Relaxed structures from a DFT study of CCH2CH2C adsorbed on Ir(111) precovered with 5.8 O per nm²

They can include metastable forms and reference structures, such as a clean host or a free molecule. Learned potentials proposed many of the starting structures, and made any amorphous part.

A slab (C4H4Ir96O6), relaxed in rev-vdW-DF2 with the first 64 atoms held:
110
Lattice="10.9144 0 0 -5.4572 9.4522 0 0 0 27.5" pbc="T T F"
Ir 1.364 0.788 6
Ir 4.093 0.788 6
Ir 6.822 0.788 6
Ir 9.55 0.788 6
Ir 0 3.151 6
Ir 2.729 3.151 6
Ir 5.457 3.151 6
Ir 8.186 3.151 6
Ir -1.364 5.514 6
Ir 1.364 5.514 6
Ir 4.093 5.514 6
Ir 6.822 5.514 6
Ir -2.729 7.877 6
Ir 0 7.877 6
Ir 2.729 7.877 6
Ir 5.457 7.877 6
Ir 0 0 8.228
Ir 2.729 0 8.228
Ir 5.457 0 8.228
Ir 8.186 0 8.228
Ir -1.364 2.363 8.228
Ir 1.364 2.363 8.228
Ir 4.093 2.363 8.228
Ir 6.822 2.363 8.228
Ir -2.729 4.726 8.228
Ir 0 4.726 8.228
Ir 2.729 4.726 8.228
Ir 5.457 4.726 8.228
Ir -4.093 7.089 8.228
Ir -1.364 7.089 8.228
Ir 1.364 7.089 8.228
Ir 4.093 7.089 8.228
Ir 0 1.575 10.456
Ir 2.729 1.575 10.456
Ir 5.457 1.575 10.456
Ir 8.186 1.575 10.456
Ir -1.364 3.938 10.456
Ir 1.364 3.938 10.456
Ir 4.093 3.938 10.456
Ir 6.822 3.938 10.456
Ir -2.729 6.301 10.456
Ir 0 6.301 10.456
Ir 2.729 6.301 10.456
Ir 5.457 6.301 10.456
Ir -4.093 8.665 10.456
Ir -1.364 8.665 10.456
Ir 1.364 8.665 10.456
Ir 4.093 8.665 10.456
Ir 1.364 0.788 12.684
Ir 4.093 0.788 12.684
Ir 6.822 0.788 12.684
Ir 9.55 0.788 12.684
Ir 0 3.151 12.684
Ir 2.729 3.151 12.684
Ir 5.457 3.151 12.684
Ir 8.186 3.151 12.684
Ir -1.364 5.514 12.684
Ir 1.364 5.514 12.684
Ir 4.093 5.514 12.684
Ir 6.822 5.514 12.684
Ir -2.729 7.877 12.684
Ir 0 7.877 12.684
Ir 2.729 7.877 12.684
Ir 5.457 7.877 12.684
Ir 5.441 0.007 14.922
Ir 1.353 2.345 14.885
Ir -1.35 2.377 14.883
Ir 4.087 2.371 14.913
Ir 6.843 2.352 14.9
Ir -2.736 4.745 14.903
Ir -0.005 4.739 14.886
Ir 2.741 4.712 14.887
Ir 5.463 4.736 14.903
Ir -1.359 7.081 14.888
Ir 1.377 7.065 14.912
Ir 4.089 7.109 14.903
Ir 6.811 7.078 14.906
Ir -5.431 9.444 14.904
Ir -2.726 9.44 14.936
Ir 2.726 9.436 14.92
Ir 5.475 1.573 17.106
Ir 8.215 1.571 17.089
Ir 1.379 3.932 17.101
Ir 6.905 3.924 17.134
Ir -1.387 3.954 17.147
Ir -2.745 6.236 17.139
Ir 2.758 6.284 17.092
Ir 1.366 8.654 17.095
Ir -0.001 1.571 17.184
Ir 2.723 1.582 17.189
Ir 4.094 3.91 17.175
Ir 5.479 6.25 17.2
Ir -4.033 8.667 17.174
Ir -1.332 8.705 17.216
Ir 4.009 8.683 17.188
Ir 0.04 6.253 17.261
C 1.368 2.41 18.445
O 5.55 3.107 18.447
O 5.451 7.897 18.408
O 9.477 0.831 18.513
C 0.009 4.592 18.454
O 4.035 5.504 18.478
O -2.692 7.783 18.454
O 0.08 7.918 18.501
C 1.088 2.816 19.865
C 0.253 4.153 19.873
H 0.557 2.01 20.398
H 2.051 2.979 20.379
H -0.7 4.025 20.409
H 0.824 4.94 20.393

A slab (C4H4Ir96O6), relaxed in rev-vdW-DF2 with the first 64 atoms held:
110
Lattice="10.9144 0 0 -5.4572 9.4522 0 0 0 27.5" pbc="T T F"
Ir 1.364 0.788 6
Ir 4.093 0.788 6
Ir 6.822 0.788 6
Ir 9.55 0.788 6
Ir 0 3.151 6
Ir 2.729 3.151 6
Ir 5.457 3.151 6
Ir 8.186 3.151 6
Ir -1.364 5.514 6
Ir 1.364 5.514 6
Ir 4.093 5.514 6
Ir 6.822 5.514 6
Ir -2.729 7.877 6
Ir 0 7.877 6
Ir 2.729 7.877 6
Ir 5.457 7.877 6
Ir 0 0 8.228
Ir 2.729 0 8.228
Ir 5.457 0 8.228
Ir 8.186 0 8.228
Ir -1.364 2.363 8.228
Ir 1.364 2.363 8.228
Ir 4.093 2.363 8.228
Ir 6.822 2.363 8.228
Ir -2.729 4.726 8.228
Ir 0 4.726 8.228
Ir 2.729 4.726 8.228
Ir 5.457 4.726 8.228
Ir -4.093 7.089 8.228
Ir -1.364 7.089 8.228
Ir 1.364 7.089 8.228
Ir 4.093 7.089 8.228
Ir 0 1.575 10.456
Ir 2.729 1.575 10.456
Ir 5.457 1.575 10.456
Ir 8.186 1.575 10.456
Ir -1.364 3.938 10.456
Ir 1.364 3.938 10.456
Ir 4.093 3.938 10.456
Ir 6.822 3.938 10.456
Ir -2.729 6.301 10.456
Ir 0 6.301 10.456
Ir 2.729 6.301 10.456
Ir 5.457 6.301 10.456
Ir -4.093 8.665 10.456
Ir -1.364 8.665 10.456
Ir 1.364 8.665 10.456
Ir 4.093 8.665 10.456
Ir 1.364 0.788 12.684
Ir 4.093 0.788 12.684
Ir 6.822 0.788 12.684
Ir 9.55 0.788 12.684
Ir 0 3.151 12.684
Ir 2.729 3.151 12.684
Ir 5.457 3.151 12.684
Ir 8.186 3.151 12.684
Ir -1.364 5.514 12.684
Ir 1.364 5.514 12.684
Ir 4.093 5.514 12.684
Ir 6.822 5.514 12.684
Ir -2.729 7.877 12.684
Ir 0 7.877 12.684
Ir 2.729 7.877 12.684
Ir 5.457 7.877 12.684
Ir 2.748 0.002 14.919
Ir 8.173 0.007 14.925
Ir 1.368 2.338 14.908
Ir 6.825 2.337 14.927
Ir -1.35 2.368 14.889
Ir 4.091 2.379 14.91
Ir -0.021 4.737 14.909
Ir 2.724 4.717 14.872
Ir 5.477 4.708 14.896
Ir -2.723 4.752 14.893
Ir -1.353 7.1 14.926
Ir 1.381 7.073 14.91
Ir 4.09 7.109 14.895
Ir 6.807 7.08 14.892
Ir -5.429 9.444 14.896
Ir -0.002 9.446 14.901
Ir 5.449 1.616 17.123
Ir 1.378 3.942 17.118
Ir 6.849 3.93 17.092
Ir 4.13 3.974 17.098
Ir -2.786 6.297 17.112
Ir 2.788 6.297 17.097
Ir 5.446 6.29 17.11
Ir -4.109 8.598 17.109
Ir 1.402 8.626 17.118
Ir 4.106 8.672 17.088
Ir 0.03 1.541 17.186
Ir 8.128 1.528 17.22
Ir -1.373 3.961 17.183
Ir 0.035 6.253 17.248
Ir 2.715 1.622 17.255
Ir -1.352 8.662 17.272
O 9.546 0.709 18.494
O 4.16 0.892 18.515
C 1.313 2.442 18.475
O 8.13 3.164 18.494
C 0.042 4.637 18.472
O 4.119 5.517 18.48
O -2.843 7.793 18.493
O 0.131 7.871 18.511
C 1.038 2.839 19.897
C 0.246 4.201 19.895
H 0.47 2.049 20.415
H 1.997 2.967 20.425
H -0.724 4.099 20.408
H 0.829 4.971 20.426

A slab (C4H4Ir96O6), relaxed in rev-vdW-DF2 with the first 64 atoms held:
110
Lattice="10.9144 0 0 -5.4572 9.4522 0 0 0 27.5" pbc="T T F"
Ir 1.364 0.788 6
Ir 4.093 0.788 6
Ir 6.822 0.788 6
Ir 9.55 0.788 6
Ir 0 3.151 6
Ir 2.729 3.151 6
Ir 5.457 3.151 6
Ir 8.186 3.151 6
Ir -1.364 5.514 6
Ir 1.364 5.514 6
Ir 4.093 5.514 6
Ir 6.822 5.514 6
Ir -2.729 7.877 6
Ir 0 7.877 6
Ir 2.729 7.877 6
Ir 5.457 7.877 6
Ir 0 0 8.228
Ir 2.729 0 8.228
Ir 5.457 0 8.228
Ir 8.186 0 8.228
Ir -1.364 2.363 8.228
Ir 1.364 2.363 8.228
Ir 4.093 2.363 8.228
Ir 6.822 2.363 8.228
Ir -2.729 4.726 8.228
Ir 0 4.726 8.228
Ir 2.729 4.726 8.228
Ir 5.457 4.726 8.228
Ir -4.093 7.089 8.228
Ir -1.364 7.089 8.228
Ir 1.364 7.089 8.228
Ir 4.093 7.089 8.228
Ir 0 1.575 10.456
Ir 2.729 1.575 10.456
Ir 5.457 1.575 10.456
Ir 8.186 1.575 10.456
Ir -1.364 3.938 10.456
Ir 1.364 3.938 10.456
Ir 4.093 3.938 10.456
Ir 6.822 3.938 10.456
Ir -2.729 6.301 10.456
Ir 0 6.301 10.456
Ir 2.729 6.301 10.456
Ir 5.457 6.301 10.456
Ir -4.093 8.665 10.456
Ir -1.364 8.665 10.456
Ir 1.364 8.665 10.456
Ir 4.093 8.665 10.456
Ir 1.364 0.788 12.684
Ir 4.093 0.788 12.684
Ir 6.822 0.788 12.684
Ir 9.55 0.788 12.684
Ir 0 3.151 12.684
Ir 2.729 3.151 12.684
Ir 5.457 3.151 12.684
Ir 8.186 3.151 12.684
Ir -1.364 5.514 12.684
Ir 1.364 5.514 12.684
Ir 4.093 5.514 12.684
Ir 6.822 5.514 12.684
Ir -2.729 7.877 12.684
Ir 0 7.877 12.684
Ir 2.729 7.877 12.684
Ir 5.457 7.877 12.684
Ir 2.747 0.004 14.914
Ir 5.446 0.005 14.925
Ir 8.173 0.01 14.926
Ir 1.354 2.349 14.886
Ir 6.839 2.348 14.907
Ir -1.351 2.369 14.891
Ir 4.085 2.37 14.915
Ir -2.736 4.739 14.917
Ir -0.018 4.737 14.91
Ir 2.745 4.711 14.889
Ir 5.479 4.71 14.905
Ir -1.356 7.082 14.887
Ir 1.38 7.07 14.911
Ir 4.092 7.111 14.893
Ir 6.811 7.077 14.896
Ir -5.425 9.443 14.893
Ir 5.44 1.557 17.125
Ir 1.39 3.94 17.107
Ir -2.766 6.311 17.117
Ir 2.792 6.317 17.08
Ir 5.451 6.334 17.119
Ir -4.072 8.617 17.095
Ir 1.366 8.646 17.097
Ir 4.109 8.675 17.086
Ir 0.03 1.542 17.186
Ir 8.183 1.518 17.211
Ir 2.718 1.585 17.188
Ir 4.085 3.938 17.175
Ir -1.337 3.98 17.183
Ir 6.869 3.978 17.187
Ir -1.36 8.721 17.23
Ir 0.037 6.274 17.26
O 5.464 3.098 18.446
O 9.576 0.687 18.508
C 1.372 2.415 18.453
O 8.219 3.144 18.482
C 0.076 4.634 18.475
O 4.104 5.59 18.475
O -2.775 7.843 18.477
O 0.074 7.919 18.508
C 1.096 2.822 19.876
C 0.297 4.181 19.891
H 0.537 2.028 20.399
H 2.059 2.954 20.396
H -0.667 4.071 20.414
H 0.882 4.95 20.423

A slab (C4H4Ir96O6), relaxed in rev-vdW-DF2 with the first 64 atoms held:
110
Lattice="10.9144 0 0 -5.4572 9.4522 0 0 0 27.5" pbc="T T F"
Ir 1.364 0.788 6
Ir 4.093 0.788 6
Ir 6.822 0.788 6
Ir 9.55 0.788 6
Ir 0 3.151 6
Ir 2.729 3.151 6
Ir 5.457 3.151 6
Ir 8.186 3.151 6
Ir -1.364 5.514 6
Ir 1.364 5.514 6
Ir 4.093 5.514 6
Ir 6.822 5.514 6
Ir -2.729 7.877 6
Ir 0 7.877 6
Ir 2.729 7.877 6
Ir 5.457 7.877 6
Ir 0 0 8.228
Ir 2.729 0 8.228
Ir 5.457 0 8.228
Ir 8.186 0 8.228
Ir -1.364 2.363 8.228
Ir 1.364 2.363 8.228
Ir 4.093 2.363 8.228
Ir 6.822 2.363 8.228
Ir -2.729 4.726 8.228
Ir 0 4.726 8.228
Ir 2.729 4.726 8.228
Ir 5.457 4.726 8.228
Ir -4.093 7.089 8.228
Ir -1.364 7.089 8.228
Ir 1.364 7.089 8.228
Ir 4.093 7.089 8.228
Ir 0 1.575 10.456
Ir 2.729 1.575 10.456
Ir 5.457 1.575 10.456
Ir 8.186 1.575 10.456
Ir -1.364 3.938 10.456
Ir 1.364 3.938 10.456
Ir 4.093 3.938 10.456
Ir 6.822 3.938 10.456
Ir -2.729 6.301 10.456
Ir 0 6.301 10.456
Ir 2.729 6.301 10.456
Ir 5.457 6.301 10.456
Ir -4.093 8.665 10.456
Ir -1.364 8.665 10.456
Ir 1.364 8.665 10.456
Ir 4.093 8.665 10.456
Ir 1.364 0.788 12.684
Ir 4.093 0.788 12.684
Ir 6.822 0.788 12.684
Ir 9.55 0.788 12.684
Ir 0 3.151 12.684
Ir 2.729 3.151 12.684
Ir 5.457 3.151 12.684
Ir 8.186 3.151 12.684
Ir -1.364 5.514 12.684
Ir 1.364 5.514 12.684
Ir 4.093 5.514 12.684
Ir 6.822 5.514 12.684
Ir -2.729 7.877 12.684
Ir 0 7.877 12.684
Ir 2.729 7.877 12.684
Ir 5.457 7.877 12.684
Ir -0.004 0.011 14.88
Ir 5.465 0.006 14.885
Ir -1.364 2.361 14.861
Ir 1.373 2.361 14.944
Ir 4.103 2.36 14.886
Ir 6.807 2.369 14.913
Ir 0.024 4.722 14.915
Ir 2.736 4.724 14.868
Ir 5.445 4.726 14.92
Ir 8.19 4.711 14.889
Ir -4.086 7.091 14.875
Ir 1.367 7.096 14.871
Ir 4.098 7.07 14.928
Ir -2.726 9.446 14.939
Ir 2.734 9.431 14.895
Ir -1.36 7.083 14.95
Ir 8.197 1.518 17.119
Ir -1.354 3.924 17.133
Ir 4.095 3.942 17.122
Ir -2.726 6.273 17.125
Ir 2.745 6.3 17.14
Ir 1.412 8.648 17.121
Ir 4.053 8.64 17.111
Ir -4.126 8.68 17.131
Ir 2.677 1.525 17.204
Ir -0.023 1.566 17.183
Ir 1.357 3.912 17.181
Ir 6.825 3.928 17.176
Ir -0.053 6.238 17.195
Ir 5.405 6.25 17.207
Ir -1.435 8.62 17.201
Ir 5.507 1.586 17.255
C 9.507 2.377 18.43
O 2.776 3.155 18.445
O 1.406 5.534 18.45
O 0.049 7.892 18.414
O 5.43 7.924 18.448
O 4.083 0.756 18.483
C 6.943 2.365 18.464
O 6.87 5.531 18.49
C 7.447 2.424 19.878
C 9.025 2.404 19.858
H 7.073 1.546 20.429
H 9.388 1.498 20.37
H -1.477 3.276 20.391
H 7.066 3.326 20.384
